Relaxed structures: Pnma PbBr2(001) on P4mm BaTiO3(100)

3 cells of PbBr2(001) on 7 of BaTiO3(100), with [1-10] along [02-1]; the film is strained by +3.1% and −4.2% in the plane and +0.6% along its normal. The learned potential PET-MAD placed the film on the substrate, for up to three pairs of terminations. DFT then relaxed up to 6 Å on each side of the interface, with the rest of the substrate held and the rest of the film rigid, and the same atoms of each slab alone.

The interface (35 Ba, 48 Br, 105 O, 24 Pb and 35 Ti atoms), relaxed in r2SCAN+rVV10:
247
Lattice="-7.9523 4.0379 0 -3.9762 -12.1137 0 0 0 51.2" pbc="T T F"
O -5.971 -10.146 6.543
O -9.947 -6.108 6.543
O -5.971 -6.108 6.543
O -9.947 -2.07 6.543
O -5.971 -2.07 6.543
O -1.995 -2.07 6.543
O -5.971 1.968 6.543
Ba -11.919 -8.055 6.588
Ba -7.943 -8.055 6.588
Ba -3.967 -8.055 6.588
Ba -7.943 -4.018 6.588
Ba -3.967 -4.018 6.588
Ba -7.943 0.02 6.588
Ba -3.967 0.02 6.588
Ti -5.949 -10.039 8.436
O -9.943 -8.145 8.446
O -5.966 -8.145 8.446
Ti -9.925 -6.001 8.436
Ti -5.949 -6.001 8.436
Ti -1.972 -6.001 8.436
O -9.943 -4.107 8.446
O -5.966 -4.107 8.446
O -1.99 -4.107 8.446
Ti -5.949 -1.964 8.436
Ti -1.972 -1.964 8.436
O -5.966 -0.069 8.446
O -1.99 -0.069 8.446
Ti -5.949 2.074 8.436
O -3.985 -10.134 8.454
O -7.961 -6.096 8.454
O -3.985 -6.096 8.454
O -7.961 -2.058 8.454
O -3.985 -2.058 8.454
O -7.961 1.98 8.454
O -3.985 1.98 8.454
Ba -3.973 -12.1 10.494
O -5.966 -10.141 10.483
Ba -7.949 -8.062 10.494
Ba -3.973 -8.062 10.494
O -9.943 -6.103 10.483
O -5.967 -6.103 10.483
Ba -7.949 -4.024 10.494
Ba -3.973 -4.024 10.494
O -9.943 -2.065 10.483
O -5.966 -2.065 10.483
O -1.99 -2.065 10.483
Ba -7.949 0.014 10.494
Ba -3.973 0.014 10.494
O -5.966 1.972 10.483
O -3.976 -10.139 12.454
Ti -5.964 -10.026 12.454
O -9.94 -8.161 12.454
O -5.964 -8.161 12.454
O -7.952 -6.101 12.454
O -3.976 -6.101 12.454
Ti -9.94 -5.989 12.454
Ti -5.964 -5.989 12.454
Ti -1.988 -5.989 12.454
O -9.94 -4.123 12.454
O -5.964 -4.123 12.454
O -1.988 -4.123 12.454
O -7.952 -2.064 12.454
O -3.976 -2.064 12.454
Ti -5.964 -1.951 12.454
Ti -1.988 -1.951 12.454
O -5.964 -0.085 12.454
O -1.988 -0.085 12.454
O -7.952 1.974 12.454
O -3.976 1.974 12.454
Ti -5.964 2.087 12.454
Ba -3.976 -12.101 14.442
O -5.964 -10.139 14.442
Ba -7.952 -8.063 14.442
Ba -3.976 -8.063 14.442
O -9.94 -6.101 14.442
O -5.964 -6.101 14.442
Ba -7.952 -4.025 14.442
Ba -3.976 -4.025 14.442
O -9.94 -2.064 14.442
O -5.964 -2.064 14.442
O -1.988 -2.064 14.442
Ba -7.952 0.013 14.442
Ba -3.976 0.013 14.442
O -5.964 1.974 14.442
O -3.976 -10.139 16.43
Ti -5.964 -10.026 16.43
O -9.94 -8.161 16.43
O -5.964 -8.161 16.43
O -7.952 -6.101 16.43
O -3.976 -6.101 16.43
Ti -9.94 -5.989 16.43
Ti -5.964 -5.989 16.43
Ti -1.988 -5.989 16.43
O -9.94 -4.123 16.43
O -5.964 -4.123 16.43
O -1.988 -4.123 16.43
O -7.952 -2.064 16.43
O -3.976 -2.064 16.43
Ti -5.964 -1.951 16.43
Ti -1.988 -1.951 16.43
O -5.964 -0.085 16.43
O -1.988 -0.085 16.43
O -7.952 1.974 16.43
O -3.976 1.974 16.43
Ti -5.964 2.087 16.43
Ba -3.976 -12.101 18.418
O -5.964 -10.139 18.418
Ba -7.952 -8.063 18.418
Ba -3.976 -8.063 18.418
O -9.94 -6.101 18.418
O -5.964 -6.101 18.418
Ba -7.952 -4.025 18.418
Ba -3.976 -4.025 18.418
O -9.94 -2.064 18.418
O -5.964 -2.064 18.418
O -1.988 -2.064 18.418
Ba -7.952 0.013 18.418
Ba -3.976 0.013 18.418
O -5.964 1.974 18.418
O -3.937 -10.144 20.404
Ti -6.006 -10.012 20.39
O -9.921 -8.18 20.404
O -5.952 -8.172 20.402
O -7.925 -6.11 20.401
O -3.949 -6.109 20.404
Ti -9.99 -5.97 20.398
Ti -6.018 -5.979 20.398
Ti -2.04 -5.97 20.416
O -9.927 -4.134 20.419
O -5.953 -4.14 20.399
O -1.976 -4.123 20.397
O -7.927 -2.063 20.404
O -3.933 -2.06 20.397
Ti -6.03 -1.933 20.412
Ti -2.045 -1.944 20.387
O -5.953 -0.086 20.409
O -1.958 -0.099 20.408
O -7.91 1.967 20.408
O -3.932 1.961 20.414
Ti -6.017 2.088 20.388
O -5.933 -10.132 22.391
Ba -11.878 -8.083 22.426
Ba -7.967 -8.059 22.43
Ba -3.986 -8.022 22.44
O -9.941 -6.121 22.412
O -5.994 -6.123 22.403
O -2.01 -6.073 22.391
Ba -7.921 -4.025 22.423
Ba -3.974 -4.035 22.418
O -5.966 -2.087 22.358
O -2.006 -2.073 22.409
Ba -7.987 0.04 22.45
Ba -3.946 -0.003 22.393
O -5.971 1.977 22.411
O -5.971 -0.096 24.227
Ti -5.839 -10.035 24.291
Ti -5.892 -5.965 24.349
Ti -9.894 -5.851 24.326
O -9.941 -4.083 24.271
O -8.004 -2.034 24.261
Ti -5.914 -1.896 24.32
Ti -1.955 -1.871 24.329
O -1.975 -0.053 24.309
Ti -5.802 1.93 24.327
O -3.984 -10.194 24.37
O -6.043 -8.225 24.388
O -8.06 -6.204 24.433
O -4.074 -6.089 24.404
O -5.975 -4.166 24.358
O -4.072 -2.133 24.359
Ti -9.79 -1.971 24.36
O -3.999 1.959 24.352
O -2.105 -4.176 24.468
O -8.091 1.998 24.458
O -10.007 -8.317 24.577
Pb -3.882 -4.083 26.239
Pb -7.956 -8.07 26.296
Pb -7.775 3.77 26.324
Br -6.188 -2.13 26.869
Br -5.947 1.495 26.938
Br -9.981 -5.897 27.015
Br -2.392 -1.65 26.982
Br -5.831 -10.065 27.051
Br -5.97 -6.127 27.109
Br -9.91 -2.227 27.095
Br -8.484 -8.552 29.396
Pb -3.197 -8.602 29.523
Pb -7.573 -1.737 29.506
Br -8.623 0.873 29.505
Pb -3.413 0.887 29.465
Br -4.147 -11.294 29.984
Br -8.361 -4.805 30.037
Br -4.53 -1.876 30.062
Br -2.473 -5.344 31.659
Br -6.176 -7.732 31.792
Br -6.259 1.637 31.906
Pb -9.322 -7.534 32.418
Pb -5.346 -4.842 32.418
Pb -1.37 -2.15 32.418
Br -2.961 -8.811 32.525
Br -6.937 -2.082 32.525
Br -2.961 0.61 32.525
Br -11.801 -8.07 34.061
Br -7.825 -5.378 34.061
Br -3.849 -2.686 34.061
Pb -5.438 -9.349 34.172
Pb -9.414 -2.619 34.172
Pb -5.438 0.072 34.172
Br -8.452 -9.013 34.864
Br -4.476 -6.321 34.864
Br -8.452 0.409 34.864
Br -10.44 -5.65 36.537
Br -6.464 -2.958 36.537
Br -2.488 -0.266 36.537
Pb -7.426 -5.988 37.235
Pb -3.449 -3.296 37.235
Pb -7.426 3.433 37.235
Br -5.837 -8.743 37.344
Br -9.813 -2.014 37.344
Br -5.837 0.678 37.344
Br -8.923 -8.14 38.88
Br -4.947 -5.448 38.88
Br -0.971 -2.756 38.88
Pb -3.356 -8.212 38.986
Pb -7.332 -1.482 38.986
Pb -3.356 1.21 38.986
Br -4.32 -11.238 39.682
Br -8.296 -4.508 39.682
Br -4.32 -1.816 39.682
Br -6.309 -7.917 41.386
Br -2.333 -5.225 41.386
Br -6.309 1.505 41.386
Br -10.837 -4.913 42.137
Br -6.86 -2.221 42.137
Br -2.884 0.471 42.137
Pb -9.331 -7.634 42.346
Pb -5.355 -4.942 42.346
Pb -1.379 -2.25 42.346
Pb -5.428 -9.432 43.657
Pb -9.404 -2.702 43.657
Pb -5.428 -0.01 43.657
Br -7.819 -5.497 43.972
Br -3.842 -2.805 43.972
Br -7.819 3.925 43.972
Br -8.32 -9.291 44.624
Br -4.344 -6.6 44.624
Br -8.32 0.13 44.624

The strained slab of Pnma PbBr2(001) alone (48 Br and 24 Pb atoms), relaxed in r2SCAN+rVV10:
72
Lattice="-7.9523 4.0379 0 -3.9762 -12.1137 0 0 0 32" pbc="T T F"
Br -10.321 -5.925 7.085
Br -6.343 -3.234 7.087
Br -2.367 -0.542 7.086
Br -5.832 -8.851 7.742
Br -9.809 -2.119 7.745
Br -5.833 0.574 7.745
Pb -7.426 -6.067 8.063
Pb -3.449 -3.374 8.062
Pb -7.426 3.356 8.064
Pb -3.372 -8.297 9.369
Pb -7.347 -1.567 9.37
Pb -3.372 1.125 9.37
Br -8.86 -8.275 9.574
Br -4.882 -5.581 9.572
Br -8.859 1.147 9.573
Br -4.33 -11.275 10.332
Br -8.305 -4.546 10.33
Br -4.329 -1.854 10.329
Br -6.354 -7.789 12.06
Br -2.379 -5.097 12.06
Br -6.354 1.633 12.06
Pb -9.366 -7.485 12.709
Pb -5.39 -4.793 12.709
Pb -1.414 -2.101 12.709
Br -3.005 -8.763 12.816
Br -6.981 -2.033 12.816
Br -3.005 0.659 12.816
Br -11.845 -8.021 14.352
Br -7.869 -5.329 14.352
Br -3.892 -2.637 14.352
Pb -5.481 -9.301 14.463
Pb -9.457 -2.571 14.463
Pb -5.481 0.121 14.463
Br -8.496 -8.964 15.156
Br -4.52 -6.272 15.156
Br -8.496 0.458 15.156
Br -10.484 -5.601 16.828
Br -6.508 -2.909 16.828
Br -2.532 -0.217 16.828
Pb -7.469 -5.94 17.526
Pb -3.493 -3.248 17.526
Pb -7.469 3.482 17.526
Br -5.881 -8.695 17.635
Br -9.857 -1.965 17.635
Br -5.881 0.727 17.635
Br -8.967 -8.092 19.172
Br -4.991 -5.4 19.172
Br -1.014 -2.708 19.172
Pb -3.4 -8.163 19.278
Pb -7.376 -1.433 19.278
Pb -3.4 1.259 19.278
Br -4.364 -11.189 19.974
Br -8.34 -4.46 19.974
Br -4.364 -1.768 19.974
Br -6.353 -7.868 21.678
Br -2.377 -5.176 21.678
Br -6.353 1.554 21.678
Br -2.928 -8.902 22.429
Br -6.904 -2.172 22.429
Br -2.928 0.52 22.429
Pb -9.375 -7.585 22.637
Pb -5.399 -4.894 22.637
Pb -1.423 -2.202 22.637
Pb -5.472 -9.383 23.948
Pb -9.448 -2.653 23.948
Pb -5.472 0.039 23.948
Br -7.862 -5.448 24.264
Br -3.886 -2.756 24.264
Br -7.862 3.973 24.264
Br -8.364 -9.243 24.915
Br -4.388 -6.551 24.915
Br -8.364 0.179 24.915

The interface (35 Ba, 48 Br, 105 O, 24 Pb and 35 Ti atoms), relaxed in r2SCAN+rVV10:
247
Lattice="-7.9523 4.0379 0 -3.9762 -12.1137 0 0 0 51.84" pbc="T T F"
O -3.88 -10.185 6.64
O -7.856 -6.147 6.64
O -3.88 -6.147 6.64
O -7.856 -2.109 6.64
O -3.88 -2.109 6.64
O -7.856 1.929 6.64
O -3.88 1.929 6.64
O -9.893 -8.226 6.662
O -5.917 -8.226 6.662
O -9.894 -4.189 6.662
O -5.917 -4.189 6.662
O -1.941 -4.189 6.662
O -5.917 -0.151 6.662
O -1.941 -0.151 6.662
Ti -6.04 -10.018 6.772
Ti -10.016 -5.98 6.772
Ti -6.04 -5.98 6.772
Ti -2.064 -5.98 6.772
Ti -6.04 -1.942 6.772
Ti -2.064 -1.942 6.772
Ti -6.04 2.096 6.772
Ba -7.971 -8.067 8.573
Ba -3.995 -8.067 8.573
Ba -7.971 -4.029 8.573
Ba -3.995 -4.029 8.573
Ba -7.971 0.009 8.573
Ba -3.995 0.009 8.573
Ba -0.019 0.009 8.573
O -5.942 -10.147 8.653
O -9.918 -6.11 8.653
O -5.942 -6.11 8.653
O -9.918 -2.072 8.653
O -5.942 -2.072 8.653
O -1.966 -2.072 8.653
O -5.942 1.966 8.653
O -3.928 -10.152 10.64
O -9.921 -8.179 10.643
O -5.945 -8.179 10.643
O -7.904 -6.114 10.64
O -3.928 -6.114 10.64
O -9.921 -4.141 10.643
O -5.945 -4.141 10.643
O -1.969 -4.141 10.643
O -7.904 -2.076 10.64
O -3.928 -2.076 10.64
O -5.945 -0.103 10.643
O -1.969 -0.103 10.643
O -7.904 1.962 10.64
O -3.928 1.962 10.64
Ti -6.033 -10.013 10.658
Ti -10.009 -5.975 10.658
Ti -6.033 -5.975 10.658
Ti -2.057 -5.975 10.658
Ti -6.033 -1.937 10.658
Ti -2.057 -1.937 10.658
Ti -6.033 2.101 10.658
Ba -3.976 -12.101 12.626
O -5.964 -10.139 12.626
Ba -7.952 -8.063 12.626
Ba -3.976 -8.063 12.626
O -9.94 -6.101 12.626
O -5.964 -6.101 12.626
Ba -7.952 -4.025 12.626
Ba -3.976 -4.025 12.626
O -9.94 -2.064 12.626
O -5.964 -2.064 12.626
O -1.988 -2.064 12.626
Ba -7.952 0.013 12.626
Ba -3.976 0.013 12.626
O -5.964 1.974 12.626
O -3.976 -10.139 14.614
Ti -5.964 -10.026 14.614
O -9.94 -8.161 14.614
O -5.964 -8.161 14.614
O -7.952 -6.101 14.614
O -3.976 -6.101 14.614
Ti -9.94 -5.989 14.614
Ti -5.964 -5.989 14.614
Ti -1.988 -5.989 14.614
O -9.94 -4.123 14.614
O -5.964 -4.123 14.614
O -1.988 -4.123 14.614
O -7.952 -2.064 14.614
O -3.976 -2.064 14.614
Ti -5.964 -1.951 14.614
Ti -1.988 -1.951 14.614
O -5.964 -0.085 14.614
O -1.988 -0.085 14.614
O -7.952 1.974 14.614
O -3.976 1.974 14.614
Ti -5.964 2.087 14.614
Ba -3.976 -12.101 16.602
O -5.964 -10.139 16.602
Ba -7.952 -8.063 16.602
Ba -3.976 -8.063 16.602
O -9.94 -6.101 16.602
O -5.964 -6.101 16.602
Ba -7.952 -4.025 16.602
Ba -3.976 -4.025 16.602
O -9.94 -2.064 16.602
O -5.964 -2.064 16.602
O -1.988 -2.064 16.602
Ba -7.952 0.013 16.602
Ba -3.976 0.013 16.602
O -5.964 1.974 16.602
O -3.976 -10.139 18.59
Ti -5.964 -10.026 18.59
O -9.94 -8.161 18.59
O -5.964 -8.161 18.59
O -7.952 -6.101 18.59
O -3.976 -6.101 18.59
Ti -9.94 -5.989 18.59
Ti -5.964 -5.989 18.59
Ti -1.988 -5.989 18.59
O -9.94 -4.123 18.59
O -5.964 -4.123 18.59
O -1.988 -4.123 18.59
O -7.952 -2.064 18.59
O -3.976 -2.064 18.59
Ti -5.964 -1.951 18.59
Ti -1.988 -1.951 18.59
O -5.964 -0.085 18.59
O -1.988 -0.085 18.59
O -7.952 1.974 18.59
O -3.976 1.974 18.59
Ti -5.964 2.087 18.59
O -5.964 -10.143 20.553
Ba -11.921 -8.062 20.565
Ba -7.948 -8.067 20.569
Ba -3.977 -8.074 20.566
O -9.939 -6.103 20.561
O -5.971 -6.079 20.559
Ba -7.989 -4.078 20.561
Ba -3.938 -4.074 20.568
O -9.908 -2.066 20.554
O -5.966 -2.061 20.595
O -2.021 -2.076 20.558
Ba -7.975 0.045 20.57
Ba -3.936 0.042 20.563
O -5.973 1.944 20.558
Ti -5.952 -2.027 22.403
Ti -5.939 -10.051 22.632
O -3.979 -10.142 22.604
O -9.948 -8.14 22.607
O -5.961 -8.136 22.605
O -7.956 -6.097 22.593
O -3.98 -6.083 22.566
Ti -9.927 -6.006 22.644
Ti -5.96 -6.028 22.64
Ti -1.98 -6.011 22.635
O -9.936 -4.115 22.59
O -1.964 -4.112 22.597
Ti -1.936 -1.981 22.646
O -1.99 -0.085 22.58
O -7.972 1.972 22.582
O -3.996 1.975 22.576
Ti -5.936 2.094 22.638
O -5.972 -4.053 22.669
O -7.891 -2.091 22.7
O -4.051 -2.096 22.679
O -5.979 -0.163 22.696
O -5.99 -10.19 24.472
Ba -11.909 -8.057 24.537
Ba -3.971 -8.04 24.524
O -9.935 -6.09 24.529
O -5.972 -6.106 24.481
O -2.027 -6.12 24.457
Ba -7.953 -4.053 24.527
O -1.98 -2.065 24.505
Ba -3.974 -0.019 24.466
O -5.998 1.984 24.475
Ba -7.924 -8.093 24.568
Ba -3.941 -4.076 24.554
Ba -7.94 0.019 24.582
O -5.878 -2.207 25.405
Br -4.873 -9.135 27.537
Br -8.915 -2.347 27.451
Pb -5.889 -2.303 27.52
Br -4.803 0.657 27.57
Br -4.372 -5.282 27.907
Br -8.221 -7.779 27.971
Br -8.327 1.403 27.968
Pb -9.831 -5.219 28.439
Pb -1.998 0.134 28.533
Pb -5.866 -7.255 29.713
Pb -1.88 -4.722 29.817
Br -11.302 -7.413 29.892
Br -7.364 -4.642 29.887
Br -3.43 -2.008 29.875
Pb -6.053 1.801 30.049
Br -6.882 -0.914 30.611
Br -6.843 -10.38 30.698
Br -2.832 -7.659 30.665
Br -8.781 -7.021 32.34
Br -4.795 -4.324 32.322
Br -0.8 -1.638 32.297
Pb -3.847 -10.733 32.999
Pb -7.823 -4.003 32.999
Pb -3.847 -1.311 32.999
Br -5.438 -7.972 33.106
Br -9.414 -1.242 33.106
Br -5.438 1.45 33.106
Br -10.301 -4.539 34.642
Br -6.325 -1.847 34.642
Br -2.349 0.845 34.642
Pb -7.914 -8.51 34.753
Pb -3.938 -5.818 34.753
Pb -7.914 0.912 34.753
Br -10.929 -8.174 35.446
Br -6.953 -5.482 35.446
Br -2.977 -2.79 35.446
Br -4.965 -8.848 37.118
Br -8.941 -2.119 37.118
Br -4.965 0.573 37.118
Pb -9.902 -5.149 37.816
Pb -5.926 -2.457 37.816
Pb -1.95 0.235 37.816
Br -8.314 -7.904 37.925
Br -4.338 -5.212 37.925
Br -8.314 1.518 37.925
Br -11.4 -7.301 39.461
Br -7.423 -4.609 39.461
Br -3.447 -1.917 39.461
Pb -5.833 -7.372 39.567
Pb -1.856 -4.68 39.567
Pb -5.833 2.049 39.567
Br -6.797 -10.399 40.263
Br -2.821 -7.707 40.263
Br -6.797 -0.977 40.263
Br -8.786 -7.078 41.967
Br -4.81 -4.386 41.967
Br -0.834 -1.694 41.967
Br -5.361 -8.112 42.718
Br -9.337 -1.382 42.718
Br -5.361 1.31 42.718
Pb -3.856 -10.833 42.927
Pb -7.832 -4.103 42.927
Pb -3.856 -1.411 42.927
Pb -7.904 -8.593 44.238
Pb -3.928 -5.901 44.238
Pb -7.904 0.829 44.238
Br -10.295 -4.658 44.553
Br -6.319 -1.966 44.553
Br -2.343 0.726 44.553
Br -10.797 -8.452 45.205
Br -6.82 -5.76 45.205
Br -2.844 -3.068 45.205
